Relaxed structures: P42/mnm CoF2(100) on P-4m2 AlInP2(112) [zincblende (110)]

3 cells of CoF2(100) on 1 of AlInP2(112), with [01-1] along [1-10]; the film is strained by +2.9% and −0.2% in the plane and −1.9% along its normal. The learned potential PET-MAD placed the film on the substrate, for up to three pairs of terminations. DFT then relaxed up to 6 Å on each side of the interface, with the rest of the substrate held and the rest of the film rigid, and the same atoms of each slab alone.

The interface (9 Al, 24 Co, 48 F, 9 In and 18 P atoms), relaxed in r2SCAN+rVV10:
108
Lattice="5.6563 0 0 0 8.0216 0 0 0 50.4" pbc="T T F"
P 4.181 5.844 7.425
P 3.98 2.04 7.587
In 5.264 7.989 8.104
Al 5.234 3.911 8.15
Al 2.815 1.945 9.648
P 1.394 3.85 9.626
In 2.826 5.938 9.601
P 1.422 0.022 9.819
P 4.225 1.855 11.602
In 5.631 3.963 11.744
Al 5.641 7.956 11.735
P 4.2 6.053 11.771
P 1.414 7.875 13.626
In 2.828 1.949 13.716
Al 2.828 5.96 13.716
P 1.414 4.045 13.806
P 4.242 5.881 15.631
Al 0 3.966 15.721
In 0 7.977 15.721
P 4.242 2.051 15.811
P 1.414 3.887 17.637
Al 2.828 1.972 17.727
In 2.828 5.983 17.727
P 1.414 0.057 17.817
Al 5.643 0.007 19.711
P 4.199 1.899 19.677
In 5.623 3.985 19.709
P 4.246 6.106 19.821
P 1.407 7.943 21.617
Al 2.817 6.031 21.73
In 2.805 2.033 21.824
P 1.403 4.138 21.774
In 5.492 7.976 23.571
P 4.33 2.189 23.848
Al 0.146 4.159 23.766
P 4.008 5.904 23.769
F 1.223 3.077 24.816
F 0.856 5.401 24.926
F 1.732 0.124 24.965
Co 2.598 6.426 25.602
Co 3.276 1.292 25.651
Co 0.616 3.831 26.519
F 3.798 7.638 26.747
F 2.112 5.013 26.987
F 5.433 2.189 27.106
F 2.57 2.326 27.168
F 4.786 4.86 27.305
F 0.961 7.498 27.4
Co 4.972 6.738 28.203
Co 1.106 1.278 28.259
Co 3.153 4.032 28.315
F 1.394 3.228 29.136
F 5.155 0.467 29.238
F 3.369 5.878 29.203
F 2.329 0.541 29.647
F 0.47 5.848 29.625
F 4.236 3.169 29.66
Co 4.006 1.343 30.553
Co 0.236 4.017 30.553
Co 2.121 6.691 30.553
F 0.021 2.166 31.459
F 1.907 4.84 31.459
F 3.792 7.514 31.459
F 2.849 2.167 31.922
F 4.735 4.84 31.922
F 0.964 7.514 31.922
Co 1.179 1.342 32.826
Co 3.064 4.016 32.826
Co 4.95 6.689 32.826
F 5.166 0.518 33.731
F 1.395 3.192 33.731
F 3.28 5.866 33.731
F 2.337 0.519 34.193
F 4.223 3.193 34.193
F 0.452 5.867 34.193
Co 4.006 1.343 35.098
Co 0.236 4.017 35.098
Co 2.121 6.691 35.098
F 0.021 2.166 36.003
F 1.907 4.84 36.003
F 3.792 7.514 36.003
F 2.849 2.167 36.466
F 4.735 4.84 36.466
F 0.964 7.514 36.466
Co 1.179 1.342 37.37
Co 3.064 4.016 37.37
Co 4.95 6.689 37.37
F 5.156 0.528 38.273
F 1.385 3.202 38.273
F 3.27 5.876 38.273
F 2.327 0.53 38.765
F 4.212 3.204 38.765
F 0.441 5.878 38.765
Co 4.009 1.343 39.669
Co 0.238 4.017 39.669
Co 2.124 6.691 39.669
F 0.056 2.141 40.554
F 1.941 4.815 40.554
F 3.827 7.489 40.554
F 2.934 2.11 41.125
F 4.819 4.784 41.125
F 1.048 7.457 41.125
Co 1.132 1.368 42.019
Co 3.017 4.042 42.019
Co 4.903 6.716 42.019
F 5.399 0.345 42.952
F 1.628 3.019 42.952
F 3.513 5.693 42.952

The strained slab of P42/mnm CoF2(100) alone (24 Co and 48 F atoms), relaxed in r2SCAN+rVV10:
72
Lattice="5.6563 0 0 0 8.0216 0 0 0 32" pbc="T T F"
F 2.56 0.484 7.013
F 4.444 3.157 7.013
F 0.673 5.831 7.011
Co 0.185 4.158 7.949
Co 2.07 6.832 7.949
Co 3.957 1.483 7.951
F 0.053 2.167 8.842
F 1.935 4.843 8.844
F 3.82 7.514 8.844
F 2.835 2.195 9.425
F 4.72 4.87 9.423
F 0.948 7.545 9.421
Co 1.134 1.39 10.303
Co 3.019 4.064 10.302
Co 4.905 6.737 10.303
F 5.111 0.574 11.191
F 1.339 3.249 11.189
F 3.226 5.921 11.191
F 2.287 0.571 11.696
F 4.171 3.245 11.696
F 0.4 5.919 11.698
Co 3.957 1.391 12.591
Co 0.186 4.065 12.591
Co 2.071 6.739 12.591
F 5.628 2.214 13.496
F 1.857 4.888 13.496
F 3.742 7.562 13.496
F 2.8 2.214 13.959
F 4.685 4.888 13.959
F 0.914 7.562 13.959
Co 1.129 1.389 14.863
Co 3.014 4.063 14.863
Co 4.9 6.737 14.863
F 5.116 0.566 15.769
F 1.345 3.239 15.769
F 3.231 5.913 15.769
F 2.288 0.567 16.231
F 4.173 3.24 16.231
F 0.402 5.914 16.231
Co 3.957 1.391 17.135
Co 0.186 4.065 17.135
Co 2.071 6.739 17.135
F 5.628 2.214 18.041
F 1.857 4.888 18.041
F 3.742 7.562 18.041
F 2.8 2.214 18.504
F 4.685 4.888 18.504
F 0.914 7.562 18.504
Co 1.129 1.389 19.408
Co 3.014 4.063 19.408
Co 4.9 6.737 19.408
F 5.106 0.576 20.311
F 1.335 3.25 20.311
F 3.221 5.924 20.311
F 2.277 0.578 20.803
F 4.162 3.252 20.803
F 0.392 5.926 20.803
Co 3.96 1.391 21.706
Co 0.189 4.065 21.706
Co 2.074 6.739 21.706
F 0.006 2.189 22.591
F 1.892 4.862 22.591
F 3.777 7.536 22.591
F 2.884 2.157 23.163
F 4.77 4.831 23.163
F 0.999 7.505 23.163
Co 1.082 1.416 24.056
Co 2.967 4.09 24.056
Co 4.853 6.764 24.056
F 5.349 0.393 24.99
F 1.578 3.067 24.99
F 3.464 5.74 24.99
